Relaxed surfaces of Cu3Ni5W (Pmmn)

Miller indices refer to the conventional cell with roughly a = 3.5 Å, b = 7.6 Å, c = 15.2 Å. A slab's termination, or an adsorbate's site, needn't be the most stable one. Unless it was free, the lattice is the bulk crystal's, which may come from another functional.

A (001) slab (12 Cu, 20 Ni and 4 W atoms), relaxed in RPBE:
36
Lattice="3.5897 0 0 0 7.7487 0 0 0 28.9893" pbc="T T F"
Cu 0.897 1.937 7.454
Cu 0.897 4.496 7.47
Cu 0.897 7.127 7.47
Cu 2.692 5.812 8.601
Cu 2.692 0.669 8.692
Cu 2.692 3.206 8.692
Ni 0.897 1.937 10.026
Ni 0.897 4.534 10.007
Ni 0.897 7.089 10.007
Ni 2.692 0.636 11.291
Ni 2.692 3.239 11.291
W 2.692 5.812 11.272
W 0.897 1.937 12.548
Ni 0.897 4.525 12.589
Ni 0.897 7.098 12.589
Ni 2.692 5.812 13.837
Ni 2.692 0.684 13.861
Ni 2.692 3.191 13.861
Ni 0.897 4.558 15.128
Ni 0.897 7.065 15.128
Ni 0.897 1.937 15.152
Ni 2.692 0.651 16.4
Ni 2.692 3.224 16.4
W 2.692 5.812 16.441
W 0.897 1.937 17.717
Ni 0.897 4.51 17.698
Ni 0.897 7.113 17.698
Ni 2.692 0.659 18.982
Ni 2.692 3.215 18.982
Ni 2.692 5.812 18.963
Cu 0.897 4.543 20.298
Cu 0.897 7.08 20.298
Cu 0.897 1.937 20.388
Cu 2.692 0.622 21.519
Cu 2.692 3.253 21.519
Cu 2.692 5.812 21.536

A (001) slab with H added as an adsorbate (24 Cu, 1 H, 40 Ni and 8 W atoms), relaxed in RPBE with the first 54 atoms held:
73
Lattice="7.1794 0 0 0 7.7487 0 0 0 28.9893" pbc="T T F"
Cu 0.897 1.937 6.204
Cu 4.487 1.937 6.204
Cu 0.897 4.496 6.22
Cu 4.487 4.496 6.22
Cu 0.897 7.127 6.22
Cu 4.487 7.127 6.22
Cu 2.692 0.669 7.442
Cu 6.282 0.669 7.442
Cu 2.692 3.206 7.442
Cu 6.282 3.206 7.442
Cu 2.692 5.812 7.351
Cu 6.282 5.812 7.351
Ni 0.897 1.937 8.776
Ni 4.487 1.937 8.776
Ni 0.897 4.534 8.757
Ni 4.487 4.534 8.757
Ni 0.897 7.089 8.757
Ni 4.487 7.089 8.757
Ni 2.692 0.636 10.041
Ni 6.282 0.636 10.041
Ni 2.692 3.239 10.041
Ni 6.282 3.239 10.041
W 2.692 5.812 10.022
W 6.282 5.812 10.022
W 0.897 1.937 11.298
W 4.487 1.937 11.298
Ni 0.897 4.525 11.339
Ni 4.487 4.525 11.339
Ni 0.897 7.098 11.339
Ni 4.487 7.098 11.339
Ni 2.692 0.684 12.611
Ni 6.282 0.684 12.611
Ni 2.692 3.191 12.611
Ni 6.282 3.191 12.611
Ni 2.692 5.812 12.587
Ni 6.282 5.812 12.587
Ni 0.897 1.937 13.902
Ni 4.487 1.937 13.902
Ni 0.897 4.558 13.878
Ni 4.487 4.558 13.878
Ni 0.897 7.065 13.878
Ni 4.487 7.065 13.878
Ni 2.692 0.651 15.15
Ni 6.282 0.651 15.15
Ni 2.692 3.224 15.15
Ni 6.282 3.224 15.15
W 2.692 5.812 15.191
W 6.282 5.812 15.191
Ni 0.897 4.51 16.448
Ni 4.487 4.51 16.448
Ni 0.897 7.113 16.448
Ni 4.487 7.113 16.448
W 0.897 1.937 16.467
W 4.487 1.937 16.467
Ni 2.692 0.654 17.74
Ni 6.282 0.652 17.732
Ni 2.692 3.221 17.74
Ni 6.282 3.222 17.732
Ni 2.692 5.812 17.714
Ni 6.282 5.812 17.719
Cu 0.909 1.937 19.109
Cu 4.475 1.937 19.109
Cu 0.919 4.539 19.051
Cu 4.465 4.539 19.051
Cu 0.919 7.084 19.051
Cu 4.465 7.084 19.051
Cu 6.282 0.621 20.241
Cu 6.282 3.253 20.241
Cu 2.692 5.812 20.283
Cu 6.282 5.812 20.27
Cu 2.692 0.675 20.366
Cu 2.692 3.2 20.366
H 2.692 1.937 21.445

A (001) slab with H added as an adsorbate (24 Cu, 1 H, 40 Ni and 8 W atoms), relaxed in RPBE with the first 54 atoms held:
73
Lattice="7.1794 0 0 0 7.7487 0 0 0 28.9893" pbc="T T F"
Cu 0.897 1.937 6.204
Cu 4.487 1.937 6.204
Cu 0.897 4.496 6.22
Cu 4.487 4.496 6.22
Cu 0.897 7.127 6.22
Cu 4.487 7.127 6.22
Cu 2.692 0.669 7.442
Cu 6.282 0.669 7.442
Cu 2.692 3.206 7.442
Cu 6.282 3.206 7.442
Cu 2.692 5.812 7.351
Cu 6.282 5.812 7.351
Ni 0.897 1.937 8.776
Ni 4.487 1.937 8.776
Ni 0.897 4.534 8.757
Ni 4.487 4.534 8.757
Ni 0.897 7.089 8.757
Ni 4.487 7.089 8.757
Ni 2.692 0.636 10.041
Ni 6.282 0.636 10.041
Ni 2.692 3.239 10.041
Ni 6.282 3.239 10.041
W 2.692 5.812 10.022
W 6.282 5.812 10.022
W 0.897 1.937 11.298
W 4.487 1.937 11.298
Ni 0.897 4.525 11.339
Ni 4.487 4.525 11.339
Ni 0.897 7.098 11.339
Ni 4.487 7.098 11.339
Ni 2.692 0.684 12.611
Ni 6.282 0.684 12.611
Ni 2.692 3.191 12.611
Ni 6.282 3.191 12.611
Ni 2.692 5.812 12.587
Ni 6.282 5.812 12.587
Ni 0.897 1.937 13.902
Ni 4.487 1.937 13.902
Ni 0.897 4.558 13.878
Ni 4.487 4.558 13.878
Ni 0.897 7.065 13.878
Ni 4.487 7.065 13.878
Ni 2.692 0.651 15.15
Ni 6.282 0.651 15.15
Ni 2.692 3.224 15.15
Ni 6.282 3.224 15.15
W 2.692 5.812 15.191
W 6.282 5.812 15.191
Ni 0.897 4.51 16.448
Ni 4.487 4.51 16.448
Ni 0.897 7.113 16.448
Ni 4.487 7.113 16.448
W 0.897 1.937 16.467
W 4.487 1.937 16.467
Ni 2.686 0.657 17.733
Ni 6.278 0.653 17.723
Ni 2.686 3.217 17.733
Ni 6.278 3.221 17.723
Ni 2.704 5.812 17.716
Ni 6.281 5.812 17.712
Cu 0.9 4.55 19.036
Cu 0.9 7.073 19.036
Cu 4.49 1.937 19.11
Cu 4.51 4.536 19.053
Cu 4.51 7.087 19.053
Cu 0.883 1.937 19.166
Cu 2.722 0.616 20.258
Cu 6.282 0.634 20.315
Cu 6.282 3.24 20.315
Cu 2.722 3.259 20.258
Cu 2.701 5.812 20.276
Cu 6.29 5.812 20.278
H 0.062 1.937 20.892

A (001) slab with H added as an adsorbate (24 Cu, 1 H, 40 Ni and 8 W atoms), relaxed in RPBE with the first 54 atoms held:
73
Lattice="7.1794 0 0 0 7.7487 0 0 0 28.9893" pbc="T T F"
Cu 0.897 1.937 6.204
Cu 4.487 1.937 6.204
Cu 0.897 4.496 6.22
Cu 4.487 4.496 6.22
Cu 0.897 7.127 6.22
Cu 4.487 7.127 6.22
Cu 2.692 0.669 7.442
Cu 6.282 0.669 7.442
Cu 2.692 3.206 7.442
Cu 6.282 3.206 7.442
Cu 2.692 5.812 7.351
Cu 6.282 5.812 7.351
Ni 0.897 1.937 8.776
Ni 4.487 1.937 8.776
Ni 0.897 4.534 8.757
Ni 4.487 4.534 8.757
Ni 0.897 7.089 8.757
Ni 4.487 7.089 8.757
Ni 2.692 0.636 10.041
Ni 6.282 0.636 10.041
Ni 2.692 3.239 10.041
Ni 6.282 3.239 10.041
W 2.692 5.812 10.022
W 6.282 5.812 10.022
W 0.897 1.937 11.298
W 4.487 1.937 11.298
Ni 0.897 4.525 11.339
Ni 4.487 4.525 11.339
Ni 0.897 7.098 11.339
Ni 4.487 7.098 11.339
Ni 2.692 0.684 12.611
Ni 6.282 0.684 12.611
Ni 2.692 3.191 12.611
Ni 6.282 3.191 12.611
Ni 2.692 5.812 12.587
Ni 6.282 5.812 12.587
Ni 0.897 1.937 13.902
Ni 4.487 1.937 13.902
Ni 0.897 4.558 13.878
Ni 4.487 4.558 13.878
Ni 0.897 7.065 13.878
Ni 4.487 7.065 13.878
Ni 2.692 0.651 15.15
Ni 6.282 0.651 15.15
Ni 2.692 3.224 15.15
Ni 6.282 3.224 15.15
W 2.692 5.812 15.191
W 6.282 5.812 15.191
Ni 0.897 4.51 16.448
Ni 4.487 4.51 16.448
Ni 0.897 7.113 16.448
Ni 4.487 7.113 16.448
W 0.897 1.937 16.467
W 4.487 1.937 16.467
Ni 2.706 0.656 17.727
Ni 6.268 0.656 17.727
Ni 2.706 3.218 17.727
Ni 6.268 3.218 17.727
Ni 2.714 5.812 17.715
Ni 6.26 5.812 17.715
Cu 0.897 4.564 19.006
Cu 0.897 7.059 19.006
Cu 0.897 1.937 19.113
Cu 4.487 1.937 19.149
Cu 4.487 4.523 19.085
Cu 4.487 7.1 19.085
Cu 2.645 0.633 20.286
Cu 6.329 0.633 20.286
Cu 2.645 3.242 20.286
Cu 6.329 3.242 20.286
Cu 2.68 5.812 20.279
Cu 6.294 5.812 20.279
H 0.897 1.937 20.784

A (001) slab with OH added as an adsorbate (24 Cu, 1 H, 40 Ni, 1 O and 8 W atoms), relaxed in RPBE with the first 54 atoms held:
74
Lattice="7.1794 0 0 0 7.7487 0 0 0 28.9893" pbc="T T F"
Cu 0.897 1.937 6.204
Cu 4.487 1.937 6.204
Cu 0.897 4.496 6.22
Cu 4.487 4.496 6.22
Cu 0.897 7.127 6.22
Cu 4.487 7.127 6.22
Cu 2.692 0.669 7.442
Cu 6.282 0.669 7.442
Cu 2.692 3.206 7.442
Cu 6.282 3.206 7.442
Cu 2.692 5.812 7.351
Cu 6.282 5.812 7.351
Ni 0.897 1.937 8.776
Ni 4.487 1.937 8.776
Ni 0.897 4.534 8.757
Ni 4.487 4.534 8.757
Ni 0.897 7.089 8.757
Ni 4.487 7.089 8.757
Ni 2.692 0.636 10.041
Ni 6.282 0.636 10.041
Ni 2.692 3.239 10.041
Ni 6.282 3.239 10.041
W 2.692 5.812 10.022
W 6.282 5.812 10.022
W 0.897 1.937 11.298
W 4.487 1.937 11.298
Ni 0.897 4.525 11.339
Ni 4.487 4.525 11.339
Ni 0.897 7.098 11.339
Ni 4.487 7.098 11.339
Ni 2.692 0.684 12.611
Ni 6.282 0.684 12.611
Ni 2.692 3.191 12.611
Ni 6.282 3.191 12.611
Ni 2.692 5.812 12.587
Ni 6.282 5.812 12.587
Ni 0.897 1.937 13.902
Ni 4.487 1.937 13.902
Ni 0.897 4.558 13.878
Ni 4.487 4.558 13.878
Ni 0.897 7.065 13.878
Ni 4.487 7.065 13.878
Ni 2.692 0.651 15.15
Ni 6.282 0.651 15.15
Ni 2.692 3.224 15.15
Ni 6.282 3.224 15.15
W 2.692 5.812 15.191
W 6.282 5.812 15.191
Ni 0.897 4.51 16.448
Ni 4.487 4.51 16.448
Ni 0.897 7.113 16.448
Ni 4.487 7.113 16.448
W 0.897 1.937 16.467
W 4.487 1.937 16.467
Ni 6.281 0.653 17.73
Ni 6.281 3.221 17.73
Ni 2.693 5.812 17.709
Ni 6.283 5.812 17.721
Ni 2.691 0.654 17.759
Ni 2.691 3.22 17.759
Cu 0.919 4.537 19.044
Cu 4.469 4.538 19.045
Cu 0.919 7.086 19.044
Cu 4.469 7.085 19.045
Cu 0.918 1.937 19.099
Cu 4.461 1.937 19.109
Cu 6.286 0.623 20.227
Cu 6.286 3.252 20.227
Cu 2.695 5.812 20.271
Cu 6.283 5.812 20.267
Cu 2.691 0.615 20.408
Cu 2.691 3.259 20.408
O 2.669 1.937 21.891
H 3.516 1.937 22.367

A (001) slab with OH added as an adsorbate (24 Cu, 1 H, 40 Ni, 1 O and 8 W atoms), relaxed in RPBE with the first 54 atoms held:
74
Lattice="7.1794 0 0 0 7.7487 0 0 0 28.9893" pbc="T T F"
Cu 0.897 1.937 6.204
Cu 4.487 1.937 6.204
Cu 0.897 4.496 6.22
Cu 4.487 4.496 6.22
Cu 0.897 7.127 6.22
Cu 4.487 7.127 6.22
Cu 2.692 0.669 7.442
Cu 6.282 0.669 7.442
Cu 2.692 3.206 7.442
Cu 6.282 3.206 7.442
Cu 2.692 5.812 7.351
Cu 6.282 5.812 7.351
Ni 0.897 1.937 8.776
Ni 4.487 1.937 8.776
Ni 0.897 4.534 8.757
Ni 4.487 4.534 8.757
Ni 0.897 7.089 8.757
Ni 4.487 7.089 8.757
Ni 2.692 0.636 10.041
Ni 6.282 0.636 10.041
Ni 2.692 3.239 10.041
Ni 6.282 3.239 10.041
W 2.692 5.812 10.022
W 6.282 5.812 10.022
W 0.897 1.937 11.298
W 4.487 1.937 11.298
Ni 0.897 4.525 11.339
Ni 4.487 4.525 11.339
Ni 0.897 7.098 11.339
Ni 4.487 7.098 11.339
Ni 2.692 0.684 12.611
Ni 6.282 0.684 12.611
Ni 2.692 3.191 12.611
Ni 6.282 3.191 12.611
Ni 2.692 5.812 12.587
Ni 6.282 5.812 12.587
Ni 0.897 1.937 13.902
Ni 4.487 1.937 13.902
Ni 0.897 4.558 13.878
Ni 4.487 4.558 13.878
Ni 0.897 7.065 13.878
Ni 4.487 7.065 13.878
Ni 2.692 0.651 15.15
Ni 6.282 0.651 15.15
Ni 2.692 3.224 15.15
Ni 6.282 3.224 15.15
W 2.692 5.812 15.191
W 6.282 5.812 15.191
Ni 0.897 4.51 16.448
Ni 4.487 4.51 16.448
Ni 0.897 7.113 16.448
Ni 4.487 7.113 16.448
W 0.897 1.937 16.467
W 4.487 1.937 16.467
Ni 6.282 0.654 17.731
Ni 6.282 3.218 17.731
Ni 2.692 5.809 17.706
Ni 6.282 5.81 17.719
Ni 2.692 0.657 17.763
Ni 2.692 3.218 17.763
Cu 0.915 4.535 19.039
Cu 4.47 4.535 19.039
Cu 0.913 7.079 19.039
Cu 4.472 7.079 19.039
Cu 0.926 1.933 19.106
Cu 4.459 1.933 19.106
Cu 6.282 0.616 20.224
Cu 6.282 3.248 20.224
Cu 2.692 5.804 20.263
Cu 6.282 5.805 20.266
Cu 2.692 0.558 20.407
Cu 2.692 3.303 20.416
O 2.692 1.925 21.795
H 2.692 1.935 22.761
